Relaxed structures from a DFT study of these cases:
- an O vacancy with added 2 H near the interface of amorphous Al2O3 on bixbyite In2O3(001)
- an O vacancy near the interface of amorphous Al2O3 on bixbyite In2O3(001)

They can include metastable forms and reference structures, such as a clean host or a free molecule. Learned potentials proposed many of the starting structures, and made any amorphous part.

A periodic cell (Al44H2In48O137, charge +4), relaxed in r2SCAN:
231
Lattice="10.1571 0 0 0 10.1571 0 0 0 26.5713" pbc="T T T"
O 6.582 3.979 0.138
O 2.004 4.529 0.226
O 3.885 9.394 0.331
In 0.093 4.962 0.899
In 2.684 7.69 0.853
In 0.238 9.758 1.009
In 7.915 2.651 1.09
In 2.724 2.756 1.143
In 5.287 5.355 1.12
In 7.576 7.699 1.067
In 5.298 0.515 1.21
O 9.351 1.184 2.072
O 1.188 6.368 2.085
O 6.308 9.048 2.111
O 4.215 3.99 2.251
O 3.989 6.753 2.314
O 8.825 4.105 2.434
O 9.067 8.597 2.417
O 1.733 9.091 2.414
O 3.69 1.276 2.547
O 6.76 6.269 2.46
O 6.528 1.688 2.619
O 1.466 3.509 2.689
In 7.865 0.081 3.222
In 2.645 5.18 3.194
In 0.472 7.701 3.543
In 9.991 2.633 3.594
In 5.518 7.697 3.57
In 4.936 2.621 3.703
In 2.656 0.107 3.935
In 7.831 5.194 3.93
O 8.731 1.229 4.846
O 1.327 1.634 4.808
O 6.473 3.649 4.77
O 1.707 6.226 4.807
O 9.132 6.769 4.759
O 6.865 9.149 4.771
O 4.068 8.672 4.892
O 3.693 4.102 4.988
O 9.209 3.988 5.231
O 6.358 6.453 5.183
O 1.285 9.048 5.212
O 4.093 1.3 5.302
In 2.637 7.613 6.029
In 5.405 9.998 6.013
In 2.611 2.691 6.112
In 5.303 4.914 6.074
In 7.825 7.763 6.121
In 0.124 0.459 6.157
In 7.786 2.674 6.162
In 0.129 5.542 6.16
O 4.063 6.33 7.147
O 6.348 1.332 7.211
O 1.296 4.082 7.209
O 9.189 9.115 7.179
O 6.683 4.137 7.537
O 8.743 6.334 7.531
O 6.431 8.719 7.521
O 1.691 1.312 7.552
O 9.095 1.739 7.625
O 1.352 6.89 7.593
O 3.846 3.468 8.018
O 4.001 9.402 8.244
In 7.795 0.159 8.418
H 4.719 10.026 8.44
In 2.576 5.363 8.485
H 3.327 2.921 8.631
In 5.056 7.527 8.569
In 0.425 2.774 8.729
In 9.935 7.788 8.749
In 5.702 2.682 8.82
In 7.777 5.249 9.082
In 2.405 0.283 9.178
O 9.085 3.702 9.869
O 3.657 6.585 9.932
O 6.455 6.805 9.869
O 1.392 8.759 9.877
O 8.761 9.223 9.946
O 6.797 1.275 9.982
O 3.962 1.554 10.001
O 1.717 4.165 9.992
O 6.348 4.082 10.322
O 9.198 6.463 10.31
O 1.128 1.466 10.387
In 7.803 2.761 11.337
In 0.098 4.912 11.342
In 7.737 7.814 11.332
In 2.62 2.727 11.45
In 5.239 5.627 11.364
In 2.531 7.735 11.387
In 0.08 10.028 11.401
In 5.211 0.716 11.505
O 6.164 9.177 12.135
O 4.089 4.087 12.217
O 9.148 1.412 12.407
O 1.153 6.462 12.357
O 6.758 6.434 12.643
O 1.757 9.297 12.554
O 6.435 1.921 12.699
O 8.713 4.19 12.663
O 3.973 6.894 12.685
O 9.068 8.778 12.68
O 1.307 3.724 12.78
O 3.603 1.398 12.885
In 7.656 0.162 13.472
In 2.632 5.339 13.521
In 4.901 2.838 13.949
In 9.933 2.812 13.983
In 0.377 7.734 13.957
In 5.412 7.758 14.023
In 7.829 5.362 14.217
In 2.46 0.178 14.328
O 6.922 8.976 14.849
O 3.783 4.345 14.889
O 8.848 7.016 14.941
O 4.085 9.122 14.984
O 1.034 1.645 15.148
O 6.689 3.617 15.105
O 1.899 6.606 15.115
O 8.619 1.191 15.196
O 5.759 1.288 15.175
O 0.863 9.277 15.208
O 6.025 6.138 15.291
O 9.312 4.232 15.388
Al 7.199 2.041 15.813
Al 7.958 8.148 15.966
Al 4.717 0.211 16.08
Al 10.034 0.306 16.114
O 3.295 1.242 16.275
Al 6.067 4.755 16.345
O 1.6 3.97 16.472
Al 3.198 4.724 16.497
Al 1.854 2.15 16.787
Al 0.005 4.769 16.824
Al 1.757 7.129 16.809
O 9.09 9.113 16.938
O 4.709 3.971 17.2
O 0.158 6.48 17.302
O 7.016 7.605 17.332
O 7.519 4.874 17.42
O 5.636 9.976 17.496
O 0.574 1.134 17.577
O 7.306 2.096 17.557
O 3.079 6.131 17.57
O 1.47 8.529 17.882
Al 9.845 8.15 18.326
O 9.789 3.937 18.426
Al 7.484 6.324 18.414
O 2.433 2.848 18.511
Al 8.026 3.448 18.492
Al 5.864 8.423 18.458
Al 6.528 0.845 18.707
Al 4.176 3.161 18.687
O 4.178 8.179 18.878
O 5.94 6.463 19.221
Al 2.578 8.746 19.238
Al 0.731 0.718 19.315
Al 3.845 6.398 19.341
O 4.996 1.749 19.393
O 8.781 6.987 19.428
Al 1.11 3.584 19.524
O 6.838 9.405 19.548
O 9.764 9.501 19.619
O 2.432 0.258 19.748
O 6.873 3.892 19.717
O 4.212 4.559 19.735
O 7.715 1.45 19.998
O 2.193 7.229 20.051
O 0.301 2.172 20.252
Al 5.918 5.261 20.62
O 1.842 4.709 20.673
Al 8.229 9.855 20.651
Al 3.954 0.966 20.792
Al 6.527 2.541 20.942
O 4.402 6.354 21.191
Al 8.516 6.824 21.241
Al 1.555 6.324 21.416
O 3.113 2.403 21.533
Al 3.647 4.193 21.533
O 5.582 1.185 21.739
Al 9.364 2.277 21.697
O 7.276 5.707 21.684
O 5.462 3.91 21.805
O 7.86 8.403 21.784
O 3.745 9.469 21.763
O 10.014 6.163 21.945
O 9.165 0.53 22.03
O 7.824 2.975 22.085
Al 4.021 7.717 22.218
O 0.265 3.381 22.63
O 2.372 7.279 22.722
O 1.487 0.918 22.96
Al 1.947 2.778 22.96
Al 6.93 4.207 23.079
O 2.874 4.424 23.13
Al 2.936 10.12 23.187
Al 6.936 8.299 23.337
Al 0.007 0.016 23.388
Al 9.969 4.976 23.363
Al 5.727 1.157 23.485
O 5.22 7.741 23.527
O 0.132 8.505 23.914
O 6.893 10.002 23.993
O 4.099 0.89 24.12
O 8.437 4.677 24.118
O 6.189 2.698 24.165
O 6.107 5.36 24.154
O 7.955 7.361 24.401
Al 1.761 7.604 24.446
O 0.899 5.819 24.511
O 2.53 9.249 24.61
O 1.761 2.971 24.74
O 9.503 0.979 24.784
Al 4.875 6.38 24.882
Al 2.462 4.757 25.037
Al 7.504 5.778 25.21
O 3.16 6.75 25.34
Al 7.929 0.31 25.369
Al 9.46 7.743 25.354
Al 0.484 2.139 25.587
Al 5.358 3.206 25.621
O 4.251 4.595 25.631
Al 3.235 0.385 25.724
O 6.067 6.742 26.271
O 0.887 8.017 26.303
O 8.621 9.101 26.293
O 4.26 1.935 26.439
O 6.961 1.131 26.526
O 9.626 3.154 26.542
O 8.81 6.303 26.488
O 1.605 1.051 26.56

A periodic cell (Al44H2In48O137, charge +4), relaxed in r2SCAN:
231
Lattice="10.1571 0 0 0 10.1571 0 0 0 26.5713" pbc="T T T"
O 6.575 3.985 0.118
O 1.985 4.54 0.206
O 3.867 9.386 0.318
In 0.076 4.941 0.913
In 2.666 7.682 0.85
In 0.226 9.757 0.996
In 7.896 2.647 1.083
In 2.703 2.755 1.108
In 5.269 5.358 1.102
In 7.555 7.693 1.067
In 5.279 0.503 1.203
O 9.339 1.177 2.066
O 1.171 6.361 2.078
O 6.28 9.034 2.116
O 4.193 3.979 2.19
O 3.964 6.746 2.314
O 8.787 4.092 2.437
O 9.047 8.592 2.4
O 1.71 9.082 2.406
O 3.664 1.277 2.521
O 6.73 6.261 2.467
O 6.51 1.678 2.609
O 1.418 3.508 2.635
In 7.854 0.075 3.207
In 2.624 5.157 3.184
In 0.432 7.683 3.526
In 9.981 2.623 3.595
In 5.487 7.669 3.585
In 4.912 2.639 3.662
In 2.632 0.113 3.913
In 7.767 5.163 3.941
O 9.08 6.755 4.742
O 6.864 9.115 4.75
O 8.72 1.215 4.843
O 1.331 1.637 4.821
O 6.433 3.62 4.788
O 1.659 6.208 4.797
O 3.639 4.105 4.886
O 4.046 8.691 4.904
O 9.18 3.98 5.207
O 6.287 6.405 5.235
O 1.243 9.036 5.185
O 4.1 1.292 5.255
In 5.446 10.05 5.948
In 2.586 7.612 5.989
In 2.674 2.658 6.138
In 5.23 4.811 6.141
In 0.076 5.53 6.138
In 7.781 7.739 6.116
In 0.119 0.444 6.152
In 7.792 2.676 6.173
O 4.025 6.438 7.148
O 6.354 1.356 7.182
O 1.206 3.98 7.152
O 9.14 9.103 7.168
O 1.766 1.192 7.537
O 8.718 6.357 7.534
O 6.33 8.782 7.498
O 9.136 1.715 7.622
O 6.779 4.117 7.553
O 1.329 6.819 7.567
O 3.999 3.646 7.655
In 2.587 5.183 8.249
In 7.779 0.195 8.402
In 5.123 7.462 8.523
In 0.456 2.728 8.735
In 9.951 7.791 8.728
In 5.563 2.725 8.773
In 7.801 5.218 9.077
In 2.51 0.317 9.215
H 4.967 9.788 9.215
O 4.233 9.18 9.406
O 1.422 8.77 9.849
O 6.746 1.296 9.938
O 9.133 3.697 9.875
O 6.418 6.779 9.898
O 8.762 9.242 9.924
O 3.978 1.693 10.018
O 1.761 4.231 9.981
O 3.507 6.277 10.04
O 6.357 4.077 10.316
O 9.18 6.479 10.3
O 1.162 1.477 10.376
H 3.021 5.521 10.448
In 7.805 2.759 11.301
In 0.106 4.947 11.331
In 7.75 7.858 11.315
In 2.638 2.767 11.426
In 2.566 7.839 11.401
In 0.085 10.053 11.369
In 5.213 0.744 11.497
In 5.366 5.594 11.454
O 4.089 4.141 12.228
O 6.208 9.224 12.153
O 1.191 6.509 12.331
O 9.155 1.431 12.382
O 1.766 9.374 12.54
O 8.715 4.208 12.649
O 4.022 6.95 12.639
O 6.443 1.955 12.692
O 6.825 6.484 12.667
O 9.094 8.801 12.664
O 1.321 3.765 12.76
O 3.611 1.437 12.88
In 7.671 0.189 13.462
In 2.649 5.387 13.518
In 0.382 7.765 13.945
In 9.944 2.837 13.957
In 4.906 2.856 13.954
In 5.438 7.805 14.022
In 7.862 5.377 14.23
In 2.466 0.224 14.325
O 3.793 4.38 14.884
O 8.865 7.042 14.944
O 6.943 9.012 14.857
O 4.092 9.153 14.97
O 1.039 1.682 15.139
O 6.699 3.641 15.1
O 1.909 6.65 15.097
O 8.63 1.219 15.182
O 5.766 1.312 15.174
O 0.867 9.313 15.191
O 6.033 6.16 15.273
O 9.332 4.249 15.38
Al 7.209 2.064 15.806
Al 7.972 8.172 15.968
Al 4.723 0.236 16.075
Al 10.038 0.332 16.106
O 3.301 1.271 16.263
Al 6.073 4.78 16.336
O 1.611 3.995 16.467
Al 3.21 4.739 16.497
Al 1.858 2.175 16.782
Al 0.015 4.787 16.823
Al 1.768 7.15 16.8
O 9.102 9.136 16.936
O 4.72 3.986 17.193
O 0.171 6.497 17.295
O 7.021 7.621 17.325
O 7.527 4.892 17.41
O 7.316 2.11 17.548
O 5.637 9.992 17.49
O 0.58 1.154 17.567
O 3.091 6.153 17.556
O 1.479 8.55 17.871
Al 9.855 8.165 18.321
O 9.793 3.952 18.418
Al 7.487 6.34 18.408
Al 5.866 8.437 18.45
O 2.439 2.865 18.502
Al 8.03 3.464 18.486
Al 6.535 0.859 18.699
Al 4.183 3.175 18.68
O 4.181 8.194 18.873
O 5.94 6.475 19.209
Al 2.582 8.76 19.234
Al 0.734 0.731 19.306
Al 3.849 6.414 19.336
O 5.002 1.762 19.384
O 8.786 7.001 19.418
Al 1.113 3.594 19.519
O 6.844 9.416 19.537
O 9.77 9.512 19.612
O 2.435 0.274 19.736
O 6.872 3.903 19.705
O 4.212 4.573 19.726
O 7.718 1.462 19.989
O 2.191 7.239 20.037
O 0.301 2.182 20.24
Al 5.917 5.272 20.612
Al 8.231 9.863 20.644
O 1.845 4.721 20.663
Al 3.954 0.976 20.784
Al 6.524 2.55 20.931
O 4.403 6.368 21.18
Al 8.514 6.834 21.232
Al 1.552 6.334 21.404
O 3.109 2.411 21.522
Al 3.643 4.201 21.525
O 5.581 1.191 21.728
Al 9.359 2.284 21.685
O 7.275 5.717 21.673
O 3.739 9.476 21.748
O 5.458 3.918 21.793
O 7.858 8.41 21.776
O 10.011 6.17 21.93
O 9.16 0.538 22.02
O 7.82 2.983 22.074
Al 4.017 7.726 22.212
O 0.26 3.39 22.613
O 2.367 7.288 22.709
O 1.477 0.925 22.947
Al 1.94 2.785 22.951
Al 6.924 4.207 23.075
O 2.868 4.43 23.12
Al 2.925 10.125 23.171
Al 6.933 8.297 23.33
Al 10.155 0.019 23.381
Al 9.959 4.982 23.351
Al 5.721 1.157 23.475
O 5.215 7.745 23.518
O 0.119 8.508 23.906
O 6.886 10.001 23.983
O 4.091 0.89 24.104
O 8.431 4.676 24.109
O 6.1 5.363 24.144
O 6.181 2.699 24.153
O 7.948 7.354 24.394
Al 1.75 7.607 24.434
O 0.888 5.83 24.492
O 2.52 9.251 24.593
O 1.745 2.978 24.727
O 9.489 0.98 24.773
Al 4.866 6.381 24.87
Al 2.449 4.768 25.025
Al 7.497 5.77 25.21
O 3.15 6.749 25.324
Al 9.451 7.737 25.35
Al 7.918 0.306 25.363
Al 0.469 2.141 25.573
Al 5.347 3.204 25.61
O 4.24 4.594 25.615
Al 3.226 0.381 25.71
O 6.054 6.745 26.263
O 0.878 8.018 26.292
O 8.608 9.097 26.286
O 4.251 1.927 26.42
O 1.592 1.049 26.539
O 6.946 1.125 26.519
O 9.608 3.147 26.535
O 8.797 6.299 26.489

A periodic cell (Al44H2In48O137, charge +4), relaxed in r2SCAN:
231
Lattice="10.1571 0 0 0 10.1571 0 0 0 26.5713" pbc="T T T"
O 6.593 4.023 0.108
O 1.991 4.578 0.222
O 3.876 9.409 0.328
In 2.673 7.707 0.872
In 0.095 4.965 0.966
In 0.224 9.777 1.027
In 7.899 2.67 1.086
In 2.717 2.802 1.137
In 5.275 5.38 1.124
In 7.577 7.709 1.099
In 5.286 0.528 1.209
O 9.324 1.197 2.072
O 1.181 6.391 2.148
O 6.295 9.061 2.12
O 4.203 4.01 2.223
O 3.973 6.766 2.31
O 8.779 4.117 2.445
O 1.722 9.114 2.413
O 3.668 1.309 2.518
O 6.732 6.29 2.485
O 9.058 8.617 2.45
O 6.515 1.711 2.605
O 1.419 3.58 2.653
In 7.827 0.094 3.241
In 2.643 5.218 3.249
In 9.983 2.645 3.579
In 0.481 7.742 3.588
In 5.484 7.713 3.596
In 4.92 2.642 3.681
In 2.665 0.129 3.919
In 7.766 5.183 3.952
O 9.107 6.769 4.743
O 8.725 1.234 4.839
O 1.336 1.671 4.781
O 6.431 3.643 4.796
O 4.029 8.699 4.829
O 6.793 9.181 4.805
O 3.648 4.141 4.899
O 1.726 6.313 4.931
O 9.181 3.986 5.207
O 6.304 6.428 5.239
O 1.267 9.085 5.218
O 4.098 1.316 5.265
In 0.127 0.488 6.125
In 2.665 2.697 6.103
In 0.107 5.533 6.104
In 7.797 7.784 6.065
In 5.296 9.989 6.12
In 7.774 2.666 6.152
In 5.238 4.837 6.154
In 2.655 7.77 6.168
O 9.204 9.114 7.149
O 6.354 1.342 7.195
O 1.217 4.061 7.17
O 4.076 6.367 7.198
O 1.687 1.327 7.5
O 6.779 4.106 7.548
O 8.728 6.315 7.496
O 9.114 1.737 7.616
O 6.547 8.758 7.563
O 3.996 3.584 7.679
O 3.784 9.162 7.739
O 1.421 6.935 7.816
In 2.649 5.16 8.279
In 7.812 0.203 8.394
In 5.088 7.655 8.46
In 0.461 2.724 8.716
In 5.598 2.685 8.74
In 9.807 7.739 8.673
In 2.679 0.326 8.958
H 1.997 7.965 9.013
In 7.752 5.22 9.054
O 1.849 8.629 9.748
O 9.138 3.702 9.868
O 6.304 6.854 9.89
O 8.889 9.242 9.927
O 6.836 1.315 9.965
O 4.042 1.567 9.979
O 1.768 4.165 9.995
O 3.479 6.216 10.154
O 1.249 1.339 10.291
O 6.35 4.085 10.308
O 9.115 6.465 10.301
H 2.93 5.478 10.515
In 7.806 2.781 11.302
In 0.099 4.918 11.313
In 7.724 7.845 11.317
In 2.638 2.683 11.402
In 5.322 5.576 11.434
In 0.068 10.116 11.406
In 5.276 0.739 11.464
In 2.604 7.776 11.561
O 6.187 9.193 12.131
O 4.08 4.077 12.232
O 9.157 1.456 12.406
O 1.156 6.468 12.355
O 1.727 9.36 12.511
O 6.458 1.94 12.702
O 1.314 3.706 12.743
O 8.716 4.212 12.653
O 6.795 6.461 12.664
O 9.067 8.811 12.664
O 4.017 6.867 12.75
O 3.623 1.385 12.862
In 7.657 0.183 13.482
In 2.603 5.3 13.558
In 4.899 2.827 13.95
In 9.937 2.835 13.977
In 0.343 7.742 13.964
In 5.431 7.76 14.075
In 7.839 5.358 14.23
In 2.46 0.217 14.329
O 3.781 4.329 14.91
O 8.834 7.027 14.949
O 6.932 8.992 14.863
O 4.079 9.135 14.976
O 1.035 1.673 15.149
O 6.692 3.617 15.111
O 1.882 6.638 15.095
O 8.621 1.205 15.194
O 5.761 1.285 15.175
O 0.845 9.317 15.161
O 6.029 6.127 15.303
O 9.323 4.247 15.384
Al 7.197 2.043 15.819
Al 7.964 8.163 15.984
Al 4.715 0.215 16.087
Al 10.035 0.322 16.114
O 3.293 1.252 16.263
Al 6.083 4.748 16.365
O 1.597 3.982 16.469
Al 3.212 4.698 16.529
Al 1.854 2.162 16.794
Al 10.154 4.769 16.839
Al 1.76 7.116 16.811
O 9.105 9.123 16.938
O 4.728 3.961 17.216
O 0.158 6.479 17.301
O 7.024 7.608 17.34
O 7.538 4.871 17.43
O 5.636 9.973 17.498
O 0.578 1.142 17.578
O 7.303 2.097 17.558
O 3.085 6.127 17.563
O 1.476 8.53 17.866
Al 9.853 8.157 18.334
O 9.791 3.931 18.433
Al 7.494 6.324 18.425
O 2.44 2.868 18.504
Al 8.028 3.433 18.518
Al 5.867 8.418 18.473
Al 6.523 0.848 18.715
Al 4.186 3.166 18.71
O 4.175 8.181 18.873
O 5.947 6.475 19.222
Al 2.577 8.754 19.234
Al 0.731 0.727 19.323
O 4.991 1.743 19.394
Al 3.836 6.408 19.355
O 8.791 6.997 19.431
Al 1.115 3.591 19.537
O 6.84 9.413 19.554
O 9.766 9.509 19.619
O 2.43 0.266 19.74
O 6.86 3.899 19.717
O 4.211 4.574 19.741
O 7.716 1.469 19.989
O 2.183 7.237 20.043
O 0.304 2.179 20.256
Al 5.917 5.277 20.631
O 1.846 4.725 20.668
Al 8.231 9.865 20.663
Al 3.958 0.973 20.806
Al 6.531 2.554 20.955
O 4.403 6.378 21.189
Al 8.52 6.837 21.25
Al 1.556 6.337 21.425
O 3.112 2.414 21.53
Al 3.647 4.2 21.542
O 5.589 1.196 21.744
Al 9.373 2.29 21.712
O 7.281 5.718 21.681
O 5.461 3.924 21.808
O 7.863 8.413 21.792
O 3.74 9.486 21.764
O 10.015 6.174 21.945
O 9.165 0.542 22.033
O 7.83 2.991 22.086
Al 4.022 7.734 22.231
O 0.268 3.403 22.627
O 2.369 7.305 22.72
O 1.48 0.938 22.959
Al 1.945 2.796 22.973
Al 6.932 4.214 23.097
O 2.868 4.441 23.126
Al 2.927 10.135 23.191
Al 0.002 0.03 23.404
Al 9.963 4.993 23.374
Al 6.944 8.301 23.355
Al 5.727 1.163 23.495
O 5.224 7.756 23.53
O 0.12 8.521 23.927
O 6.898 10.009 23.998
O 4.094 0.904 24.117
O 8.435 4.681 24.13
O 6.184 2.712 24.16
O 6.107 5.376 24.155
O 7.957 7.354 24.416
O 0.895 5.846 24.502
Al 1.753 7.623 24.454
O 2.516 9.27 24.614
O 1.749 2.997 24.746
O 9.495 1 24.789
Al 4.875 6.392 24.89
Al 2.453 4.793 25.043
Al 7.497 5.767 25.247
O 3.157 6.766 25.328
Al 7.927 0.319 25.381
Al 9.456 7.743 25.375
Al 0.476 2.162 25.6
Al 5.353 3.226 25.619
O 4.243 4.611 25.622
Al 3.223 0.407 25.733
O 6.063 6.759 26.278
O 0.885 8.024 26.314
O 8.617 9.112 26.307
O 4.253 1.957 26.43
O 6.945 1.154 26.515
O 8.808 6.312 26.517
O 1.596 1.071 26.562
O 9.623 3.176 26.56

A periodic cell (Al44H2In48O137, charge +4), relaxed in r2SCAN:
231
Lattice="10.1571 0 0 0 10.1571 0 0 0 26.5713" pbc="T T T"
O 6.523 4.049 0.113
O 1.999 4.569 0.294
O 3.89 9.485 0.353
In 2.702 7.781 0.917
In 0.095 4.997 1.03
In 0.235 9.837 1.033
In 7.901 2.71 1.071
In 7.599 7.765 1.111
In 5.314 0.585 1.217
In 2.72 2.801 1.205
In 5.343 5.439 1.218
O 9.332 1.245 2.073
O 6.31 9.104 2.132
O 4.218 4.05 2.229
O 1.203 6.443 2.154
O 4.005 6.813 2.345
O 1.73 9.176 2.427
O 3.686 1.344 2.547
O 8.766 4.143 2.457
O 6.784 6.35 2.515
O 9.075 8.668 2.462
O 6.528 1.756 2.61
O 1.413 3.627 2.689
In 7.833 0.13 3.26
In 2.66 5.26 3.265
In 9.984 2.674 3.605
In 0.489 7.784 3.609
In 5.51 7.767 3.63
In 4.934 2.675 3.713
In 2.677 0.169 3.961
In 7.793 5.219 3.995
O 8.733 1.263 4.846
O 1.343 1.708 4.801
O 6.446 3.675 4.814
O 9.123 6.806 4.772
O 4.032 8.736 4.835
O 6.796 9.214 4.839
O 3.666 4.164 4.896
O 1.74 6.352 4.916
O 9.207 4.014 5.233
O 6.318 6.447 5.237
O 1.278 9.112 5.242
O 4.104 1.351 5.303
In 0.129 0.509 6.139
In 2.669 2.759 6.132
In 0.153 5.566 6.132
In 7.774 7.791 6.105
In 7.783 2.685 6.166
In 5.235 4.876 6.174
In 2.682 7.778 6.182
In 5.272 9.989 6.173
O 6.359 1.349 7.209
O 1.273 4.125 7.214
O 4.088 6.395 7.176
O 9.181 9.133 7.154
O 1.678 1.367 7.498
O 6.792 4.109 7.546
O 8.742 6.318 7.499
O 9.108 1.74 7.633
O 6.494 8.739 7.619
O 4.007 3.643 7.707
O 1.421 6.942 7.794
O 3.765 9.189 7.752
In 7.789 0.188 8.398
In 2.706 5.24 8.431
In 5.026 7.636 8.588
In 5.596 2.703 8.721
In 0.472 2.756 8.697
In 9.813 7.753 8.658
In 2.651 0.337 8.943
H 1.933 8.021 8.946
In 7.783 5.194 9.043
O 1.703 8.667 9.681
O 6.471 6.757 9.835
O 4.004 1.624 9.938
O 9.124 3.67 9.873
O 8.852 9.22 9.939
O 6.817 1.298 9.982
O 1.748 4.143 9.993
O 3.697 6.556 9.991
O 1.243 1.337 10.304
O 6.335 4.03 10.327
O 9.222 6.44 10.293
In 7.799 2.746 11.303
In 0.123 4.872 11.294
In 5.259 5.583 11.33
In 7.788 7.724 11.274
In 5.226 0.814 11.405
In 2.638 2.712 11.371
In 2.549 7.673 11.41
In 0.068 10.091 11.374
O 5.87 9.009 11.595
H 5.218 8.348 11.883
O 4.111 4.056 12.249
O 9.182 1.437 12.422
O 1.154 6.422 12.355
O 1.695 9.245 12.486
O 8.701 4.189 12.629
O 8.994 8.812 12.642
O 6.484 1.778 12.735
O 1.326 3.686 12.749
O 6.719 6.474 12.661
O 4.016 6.925 12.723
O 3.617 1.35 12.844
In 7.739 0.178 13.546
In 2.626 5.284 13.524
In 0.36 7.702 13.928
In 4.877 2.761 13.988
In 9.958 2.826 13.961
In 7.806 5.331 14.182
In 2.45 0.147 14.286
In 5.313 7.602 14.269
O 6.897 8.905 14.772
O 3.757 4.295 14.904
O 8.82 7.003 14.886
O 4.043 9.072 15.026
O 1.014 1.598 15.107
O 6.671 3.55 15.106
O 1.907 6.606 15.083
O 5.753 1.205 15.213
O 8.614 1.154 15.24
O 0.851 9.251 15.165
O 9.264 4.208 15.34
O 6.035 6.034 15.347
Al 7.178 1.99 15.839
Al 7.957 8.121 15.96
Al 4.689 0.152 16.136
Al 10.044 0.266 16.111
O 3.283 1.22 16.199
O 1.537 3.909 16.392
Al 6.1 4.663 16.402
Al 3.158 4.617 16.526
Al 1.842 2.109 16.739
Al 10.106 4.72 16.784
Al 1.7 7.06 16.797
O 9.103 9.08 16.923
O 4.709 3.905 17.186
O 0.084 6.434 17.226
O 7.035 7.561 17.327
O 7.542 4.821 17.45
O 0.601 1.087 17.557
O 7.252 2.042 17.572
O 2.917 5.992 17.605
O 5.559 9.859 17.565
O 1.483 8.441 17.913
O 2.458 2.835 18.418
O 9.764 3.858 18.358
Al 7.624 6.31 18.415
Al 9.867 8.156 18.361
Al 8.012 3.362 18.53
Al 5.848 8.251 18.588
Al 6.493 0.77 18.733
Al 4.197 3.115 18.683
O 4.126 7.939 18.914
Al 0.763 0.71 19.312
Al 2.596 8.697 19.296
O 4.987 1.704 19.391
Al 1.107 3.59 19.404
O 6.211 6.554 19.375
O 8.915 6.973 19.446
Al 3.381 6.192 19.457
O 6.832 9.371 19.586
O 9.765 9.528 19.598
O 2.465 0.246 19.721
O 6.883 3.875 19.74
O 4.294 4.532 19.694
O 7.725 1.451 19.988
O 0.343 2.189 20.216
O 1.89 4.903 20.243
O 2.096 7.324 20.258
Al 5.972 5.307 20.62
Al 8.252 9.827 20.665
Al 3.964 0.969 20.813
Al 6.538 2.548 20.967
O 4.312 6.282 21.2
Al 8.598 6.791 21.27
O 3.137 2.465 21.508
Al 3.748 4.22 21.478
Al 9.345 2.273 21.644
Al 1.677 6.178 21.639
O 5.585 1.208 21.75
O 7.344 5.675 21.727
O 5.49 3.942 21.827
O 7.919 8.375 21.798
O 3.756 9.5 21.773
O 9.199 0.532 22.011
O 10.077 6.119 22.01
O 7.821 2.953 22.11
Al 4.022 7.727 22.208
O 0.209 3.406 22.551
O 2.542 4.678 22.704
O 2.422 7.361 22.846
O 1.514 0.981 22.947
Al 1.885 2.861 22.853
Al 6.978 4.233 23.106
Al 2.95 10.152 23.212
Al 0.033 0.066 23.403
Al 9.983 4.973 23.423
Al 6.974 8.295 23.351
Al 5.76 1.177 23.501
O 5.247 7.744 23.494
O 0.137 8.564 23.954
O 6.932 10.018 23.987
O 4.128 0.927 24.124
O 6.204 2.727 24.168
O 8.461 4.668 24.183
O 6.148 5.395 24.172
O 7.978 7.369 24.44
Al 1.778 7.707 24.528
O 1.73 3.154 24.634
O 0.887 5.886 24.576
O 2.511 9.355 24.665
O 9.525 1.058 24.778
Al 4.865 6.382 24.885
Al 2.37 4.891 25.169
Al 7.514 5.79 25.268
Al 7.958 0.356 25.37
O 4.152 4.611 25.352
O 3.163 6.826 25.439
Al 9.474 7.772 25.392
Al 0.505 2.253 25.563
Al 5.307 3.284 25.571
Al 3.25 0.481 25.748
O 6.046 6.761 26.293
O 0.898 8.08 26.341
O 8.637 9.151 26.308
O 4.253 2.021 26.435
O 1.62 1.176 26.538
O 6.976 1.175 26.516
O 8.814 6.345 26.549
O 9.638 3.236 26.553
